Relaxed structures from a DFT study of CH3C(CH2)C(CH2)CH2 adsorbed on Ru(10-15)

They can include metastable forms and reference structures, such as a clean host or a free molecule. Learned potentials proposed many of the starting structures, and made any amorphous part.

A slab (C6H9Ru80), relaxed in rev-vdW-DF2 with the first 40 atoms held:
95
Lattice="12.5651 0 0 -1.1695 10.7792 0 0 0 25" pbc="T T F"
Ru 6.883 0.747 6
Ru 6.591 3.442 6
Ru 6.299 6.136 6
Ru 6.006 8.831 6
Ru 0.308 0.034 6.134
Ru 0.016 2.728 6.134
Ru -0.276 5.423 6.134
Ru -0.569 8.118 6.134
Ru 4.544 1.856 6.803
Ru 4.252 4.551 6.803
Ru 3.96 7.246 6.803
Ru 3.667 9.941 6.803
Ru 10.535 1.143 6.937
Ru 10.242 3.838 6.937
Ru 9.95 6.533 6.937
Ru 9.657 9.227 6.937
Ru 2.498 0.271 7.607
Ru 2.205 2.966 7.607
Ru 1.913 5.661 7.607
Ru 1.621 8.355 7.607
Ru 8.196 2.252 7.741
Ru 7.903 4.947 7.741
Ru 7.611 7.642 7.741
Ru 7.318 10.337 7.741
Ru 0.159 1.381 8.411
Ru -0.134 4.075 8.411
Ru -0.426 6.77 8.411
Ru -0.718 9.465 8.411
Ru 6.149 0.667 8.544
Ru 5.857 3.362 8.544
Ru 5.564 6.057 8.544
Ru 5.272 8.752 8.544
Ru 10.385 2.49 9.214
Ru 10.092 5.185 9.214
Ru 9.8 7.88 9.214
Ru 9.508 10.574 9.214
Ru 3.81 1.777 9.348
Ru 3.518 4.471 9.348
Ru 3.225 7.166 9.348
Ru 2.933 9.861 9.348
Ru 8.351 0.908 10.007
Ru 8.056 3.604 10.01
Ru 7.762 6.297 10.006
Ru 7.472 8.986 10.007
Ru 1.769 0.183 10.121
Ru 1.479 2.884 10.115
Ru 1.181 5.583 10.12
Ru 0.892 8.271 10.128
Ru 6.001 2.014 10.794
Ru 5.714 4.713 10.793
Ru 5.417 7.403 10.796
Ru 5.125 10.098 10.794
Ru 11.672 3.982 10.933
Ru 11.381 6.673 10.928
Ru 11.102 9.402 10.928
Ru 11.965 1.308 10.952
Ru 3.933 0.429 11.646
Ru 3.638 3.128 11.64
Ru 3.341 5.82 11.645
Ru 3.052 8.508 11.649
Ru 9.626 2.411 11.728
Ru 9.335 5.103 11.742
Ru 9.055 7.8 11.725
Ru 8.733 10.488 11.723
Ru 1.618 1.583 12.305
Ru 1.274 4.214 12.325
Ru 0.975 6.915 12.326
Ru 0.705 9.596 12.351
Ru 7.551 0.823 12.468
Ru 7.254 3.513 12.471
Ru 6.968 6.209 12.473
Ru 6.672 8.902 12.469
Ru 11.912 2.663 13.128
Ru 11.596 5.312 13.08
Ru 11.258 8.009 13.107
Ru 5.322 1.942 13.23
Ru 5.029 4.638 13.229
Ru 4.737 7.331 13.231
Ru 4.453 10.028 13.228
Ru 11.049 10.753 13.152
H 0.903 9.669 14.615
C 0.029 10.353 14.704
C 11.566 1.254 14.998
H 1.494 0.535 15.132
H 10.635 1.822 15.145
H 8.647 9.073 15.078
C 11.355 9.712 15.13
H 8.055 10.746 15.104
C 11.285 8.257 15.238
C 10.201 10.595 15.156
H -0.129 1.704 15.501
C 8.833 10.073 15.494
H -0.376 7.788 15.646
H 10.369 7.846 15.676
H 8.719 10.02 16.592

A slab (C6H9Ru80), relaxed in rev-vdW-DF2 with the first 40 atoms held:
95
Lattice="12.5651 0 0 -1.1695 10.7792 0 0 0 25" pbc="T T F"
Ru 6.883 0.747 6
Ru 6.591 3.442 6
Ru 6.299 6.136 6
Ru 6.006 8.831 6
Ru 0.308 0.034 6.134
Ru 0.016 2.728 6.134
Ru -0.276 5.423 6.134
Ru -0.569 8.118 6.134
Ru 4.544 1.856 6.803
Ru 4.252 4.551 6.803
Ru 3.96 7.246 6.803
Ru 3.667 9.941 6.803
Ru 10.535 1.143 6.937
Ru 10.242 3.838 6.937
Ru 9.95 6.533 6.937
Ru 9.657 9.227 6.937
Ru 2.498 0.271 7.607
Ru 2.205 2.966 7.607
Ru 1.913 5.661 7.607
Ru 1.621 8.355 7.607
Ru 8.196 2.252 7.741
Ru 7.903 4.947 7.741
Ru 7.611 7.642 7.741
Ru 7.318 10.337 7.741
Ru 0.159 1.381 8.411
Ru -0.134 4.075 8.411
Ru -0.426 6.77 8.411
Ru -0.718 9.465 8.411
Ru 6.149 0.667 8.544
Ru 5.857 3.362 8.544
Ru 5.564 6.057 8.544
Ru 5.272 8.752 8.544
Ru 10.385 2.49 9.214
Ru 10.092 5.185 9.214
Ru 9.8 7.88 9.214
Ru 9.508 10.574 9.214
Ru 3.81 1.777 9.348
Ru 3.518 4.471 9.348
Ru 3.225 7.166 9.348
Ru 2.933 9.861 9.348
Ru 8.345 0.909 10.002
Ru 8.058 3.602 10.01
Ru 7.763 6.291 10.007
Ru 7.47 8.992 10.007
Ru 1.77 0.191 10.12
Ru 1.477 2.89 10.115
Ru 1.186 5.585 10.122
Ru 0.886 8.281 10.121
Ru 6.004 2.016 10.793
Ru 5.71 4.712 10.793
Ru 5.418 7.407 10.793
Ru 5.126 10.099 10.792
Ru 11.969 1.301 10.942
Ru 11.675 3.991 10.948
Ru 11.381 6.689 10.948
Ru 11.106 9.365 10.94
Ru 3.936 0.432 11.644
Ru 3.64 3.126 11.64
Ru 3.342 5.816 11.646
Ru 3.047 8.511 11.648
Ru 9.628 2.402 11.736
Ru 9.332 5.096 11.738
Ru 9.03 7.792 11.722
Ru 8.751 10.486 11.713
Ru 1.605 1.552 12.311
Ru 1.281 4.238 12.326
Ru 1.01 6.901 12.32
Ru 0.724 9.663 12.325
Ru 7.55 0.822 12.468
Ru 7.255 3.515 12.472
Ru 6.961 6.21 12.469
Ru 6.669 8.905 12.469
Ru 12.168 0.003 13.114
Ru 11.92 2.663 13.098
Ru 11.588 5.325 13.087
Ru 5.324 1.944 13.231
Ru 5.028 4.636 13.232
Ru 4.736 7.332 13.23
Ru 11.328 8.056 13.157
Ru 4.447 10.028 13.228
H 9.02 7.936 14.873
H 8.282 9.942 14.935
C 10.101 7.823 14.964
C -0.224 8.639 15.047
H 0.538 9.423 15.088
C 12.482 0.692 15.168
C 10.944 8.975 15.161
C 10.416 10.351 15.174
H 0.97 0.585 15.437
H 9.844 0.829 15.382
H 10.414 6.878 15.422
H 12.057 1.661 15.476
H 0.107 7.685 15.468
C 8.966 10.56 15.537
H 8.807 10.306 16.601

A slab (C6H9Ru80), relaxed in rev-vdW-DF2 with the first 40 atoms held:
95
Lattice="12.5651 0 0 -1.1695 10.7792 0 0 0 25" pbc="T T F"
Ru 6.883 0.747 6
Ru 6.591 3.442 6
Ru 6.299 6.136 6
Ru 6.006 8.831 6
Ru 0.308 0.034 6.134
Ru 0.016 2.728 6.134
Ru -0.276 5.423 6.134
Ru -0.569 8.118 6.134
Ru 4.544 1.856 6.803
Ru 4.252 4.551 6.803
Ru 3.96 7.246 6.803
Ru 3.667 9.941 6.803
Ru 10.535 1.143 6.937
Ru 10.242 3.838 6.937
Ru 9.95 6.533 6.937
Ru 9.657 9.227 6.937
Ru 2.498 0.271 7.607
Ru 2.205 2.966 7.607
Ru 1.913 5.661 7.607
Ru 1.621 8.355 7.607
Ru 8.196 2.252 7.741
Ru 7.903 4.947 7.741
Ru 7.611 7.642 7.741
Ru 7.318 10.337 7.741
Ru 0.159 1.381 8.411
Ru -0.134 4.075 8.411
Ru -0.426 6.77 8.411
Ru -0.718 9.465 8.411
Ru 6.149 0.667 8.544
Ru 5.857 3.362 8.544
Ru 5.564 6.057 8.544
Ru 5.272 8.752 8.544
Ru 10.385 2.49 9.214
Ru 10.092 5.185 9.214
Ru 9.8 7.88 9.214
Ru 9.508 10.574 9.214
Ru 3.81 1.777 9.348
Ru 3.518 4.471 9.348
Ru 3.225 7.166 9.348
Ru 2.933 9.861 9.348
Ru 8.341 0.9 10.001
Ru 8.07 3.613 10.023
Ru 7.784 6.287 10.025
Ru 7.467 8.992 10.007
Ru 1.769 0.192 10.123
Ru 1.467 2.885 10.118
Ru 1.181 5.579 10.114
Ru 0.887 8.278 10.112
Ru 5.998 2.012 10.808
Ru 5.709 4.708 10.792
Ru 5.416 7.403 10.806
Ru 5.126 10.1 10.794
Ru 11.386 6.698 10.946
Ru 11.092 9.378 10.937
Ru 11.97 1.304 10.952
Ru 11.683 3.992 10.952
Ru 3.928 0.43 11.639
Ru 3.631 3.115 11.641
Ru 3.342 5.819 11.642
Ru 3.051 8.512 11.635
Ru 9.64 2.382 11.703
Ru 9.049 7.818 11.715
Ru 8.746 10.489 11.731
Ru 9.297 5.088 11.854
Ru 1.565 1.53 12.34
Ru 1.296 4.232 12.333
Ru 1.033 6.94 12.321
Ru 0.688 9.604 12.332
Ru 7.544 0.812 12.471
Ru 7.251 3.483 12.476
Ru 6.953 6.235 12.477
Ru 6.665 8.906 12.473
Ru 11.911 2.658 13.129
Ru 11.646 5.376 13.112
Ru 11.341 8.037 13.134
Ru 11.006 10.705 13.087
Ru 5.302 1.933 13.238
Ru 4.996 4.633 13.225
Ru 4.717 7.332 13.238
Ru 4.436 10.024 13.229
C 8.885 5.003 14.033
H 8.425 4.047 14.375
H 8.205 5.824 14.364
H 9.672 2.465 14.645
C 10.223 5.209 14.673
H 9.853 7.327 14.814
C 10.707 2.715 14.9
C 10.679 6.588 14.86
C 11.075 4.099 15.098
H 11.148 2.001 15.608
H 11.376 6.784 15.68
H 0.246 5.241 15.826
H 0.311 3.5 16.128
C -0.364 4.365 16.082
H 11.776 4.527 17.09

A slab (C6H9Ru80), relaxed in rev-vdW-DF2 with the first 40 atoms held:
95
Lattice="12.5651 0 0 -1.1695 10.7792 0 0 0 25" pbc="T T F"
Ru 6.883 0.747 6
Ru 6.591 3.442 6
Ru 6.299 6.136 6
Ru 6.006 8.831 6
Ru 0.308 0.034 6.134
Ru 0.016 2.728 6.134
Ru -0.276 5.423 6.134
Ru -0.569 8.118 6.134
Ru 4.544 1.856 6.803
Ru 4.252 4.551 6.803
Ru 3.96 7.246 6.803
Ru 3.667 9.941 6.803
Ru 10.535 1.143 6.937
Ru 10.242 3.838 6.937
Ru 9.95 6.533 6.937
Ru 9.657 9.227 6.937
Ru 2.498 0.271 7.607
Ru 2.205 2.966 7.607
Ru 1.913 5.661 7.607
Ru 1.621 8.355 7.607
Ru 8.196 2.252 7.741
Ru 7.903 4.947 7.741
Ru 7.611 7.642 7.741
Ru 7.318 10.337 7.741
Ru 0.159 1.381 8.411
Ru -0.134 4.075 8.411
Ru -0.426 6.77 8.411
Ru -0.718 9.465 8.411
Ru 6.149 0.667 8.544
Ru 5.857 3.362 8.544
Ru 5.564 6.057 8.544
Ru 5.272 8.752 8.544
Ru 10.385 2.49 9.214
Ru 10.092 5.185 9.214
Ru 9.8 7.88 9.214
Ru 9.508 10.574 9.214
Ru 3.81 1.777 9.348
Ru 3.518 4.471 9.348
Ru 3.225 7.166 9.348
Ru 2.933 9.861 9.348
Ru 8.346 0.905 10.011
Ru 8.053 3.604 10.013
Ru 7.76 6.295 10.01
Ru 7.468 8.988 10.012
Ru 1.769 0.193 10.124
Ru 1.473 2.885 10.122
Ru 1.172 5.583 10.115
Ru 0.883 8.274 10.118
Ru 6.001 2.016 10.79
Ru 5.704 4.712 10.794
Ru 5.407 7.404 10.792
Ru 5.118 10.101 10.793
Ru 11.963 1.302 10.927
Ru 11.673 3.993 10.923
Ru 11.395 6.685 10.932
Ru 11.087 9.394 10.927
Ru 3.63 3.127 11.648
Ru 3.334 5.818 11.606
Ru 3.058 8.517 11.584
Ru 3.93 0.421 11.652
Ru 9.631 2.409 11.738
Ru 8.743 10.494 11.749
Ru 9.333 5.101 11.755
Ru 9.031 7.796 11.772
Ru 1.572 1.529 12.329
Ru 1.276 4.216 12.315
Ru 0.689 9.639 12.333
Ru 1.022 6.929 12.442
Ru 7.534 0.811 12.474
Ru 7.235 3.526 12.475
Ru 6.981 6.2 12.468
Ru 6.687 8.914 12.468
Ru 11.891 2.648 13.072
Ru 11.543 5.294 13.083
Ru 11.225 8.055 13.076
Ru 10.975 10.773 13.074
Ru 5.318 1.944 13.219
Ru 5.013 4.622 13.248
Ru 4.667 7.328 13.301
Ru 4.431 10.051 13.253
C 0.826 8.106 14.312
H 1.259 9.131 14.394
C 1.725 6.982 14.572
C 3.177 7.196 14.831
H -0.122 8.067 14.911
H 3.652 5.067 15.027
C 4.102 6.082 15.032
C 3.818 8.506 14.983
H 3.137 9.385 14.995
H 1.557 4.867 15.159
H 0.034 5.778 15.232
C 1.13 5.851 15.397
H 4.873 6.194 15.802
H 4.59 8.576 15.758
H 1.286 6.041 16.477

A slab (C6H9Ru80), relaxed in rev-vdW-DF2 with the first 40 atoms held:
95
Lattice="12.5651 0 0 -1.1695 10.7792 0 0 0 25" pbc="T T F"
Ru 6.883 0.747 6
Ru 6.591 3.442 6
Ru 6.299 6.136 6
Ru 6.006 8.831 6
Ru 0.308 0.034 6.134
Ru 0.016 2.728 6.134
Ru -0.276 5.423 6.134
Ru -0.569 8.118 6.134
Ru 4.544 1.856 6.803
Ru 4.252 4.551 6.803
Ru 3.96 7.246 6.803
Ru 3.667 9.941 6.803
Ru 10.535 1.143 6.937
Ru 10.242 3.838 6.937
Ru 9.95 6.533 6.937
Ru 9.657 9.227 6.937
Ru 2.498 0.271 7.607
Ru 2.205 2.966 7.607
Ru 1.913 5.661 7.607
Ru 1.621 8.355 7.607
Ru 8.196 2.252 7.741
Ru 7.903 4.947 7.741
Ru 7.611 7.642 7.741
Ru 7.318 10.337 7.741
Ru 0.159 1.381 8.411
Ru -0.134 4.075 8.411
Ru -0.426 6.77 8.411
Ru -0.718 9.465 8.411
Ru 6.149 0.667 8.544
Ru 5.857 3.362 8.544
Ru 5.564 6.057 8.544
Ru 5.272 8.752 8.544
Ru 10.385 2.49 9.214
Ru 10.092 5.185 9.214
Ru 9.8 7.88 9.214
Ru 9.508 10.574 9.214
Ru 3.81 1.777 9.348
Ru 3.518 4.471 9.348
Ru 3.225 7.166 9.348
Ru 2.933 9.861 9.348
Ru 8.341 0.911 10.007
Ru 8.055 3.602 10.007
Ru 7.759 6.295 10.01
Ru 7.463 8.988 10.004
Ru 1.765 0.194 10.108
Ru 1.48 2.887 10.111
Ru 1.183 5.58 10.107
Ru 0.882 8.273 10.106
Ru 6.007 2.018 10.793
Ru 5.714 4.712 10.801
Ru 5.419 7.403 10.798
Ru 5.119 10.105 10.776
Ru 11.971 1.301 10.93
Ru 11.68 3.995 10.931
Ru 11.386 6.685 10.93
Ru 11.093 9.382 10.931
Ru 3.922 0.419 11.639
Ru 3.019 8.495 11.604
Ru 9.641 2.413 11.73
Ru 3.632 3.12 11.664
Ru 9.335 5.104 11.747
Ru 3.34 5.814 11.652
Ru 9.052 7.798 11.727
Ru 8.769 10.494 11.706
Ru 1.574 1.532 12.325
Ru 1.296 4.228 12.319
Ru 0.989 6.918 12.321
Ru 0.705 9.614 12.314
Ru 7.582 0.841 12.514
Ru 7.258 3.535 12.467
Ru 6.962 6.202 12.472
Ru 6.713 8.906 12.496
Ru 11.889 2.652 13.077
Ru 11.592 5.345 13.079
Ru 11.299 8.043 13.079
Ru 11.014 10.737 13.078
Ru 5.279 1.975 13.222
Ru 5.022 4.635 13.224
Ru 4.685 7.286 13.253
Ru 4.348 10.023 13.25
C 8.19 0.795 14.62
C 7.359 9.098 14.559
H 8.429 9.334 14.567
H 9.282 0.877 14.656
C 6.49 10.236 14.796
C 4.471 8.734 15.047
H 7.134 8.179 15.109
H 7.693 1.607 15.158
H 5.134 7.827 15.199
C 5.097 10.043 15.226
H 3.506 8.592 15.545
H 5.721 1.313 15.775
C 5.603 0.273 16.134
H 4.526 0.074 16.214
H 6.038 0.235 17.15
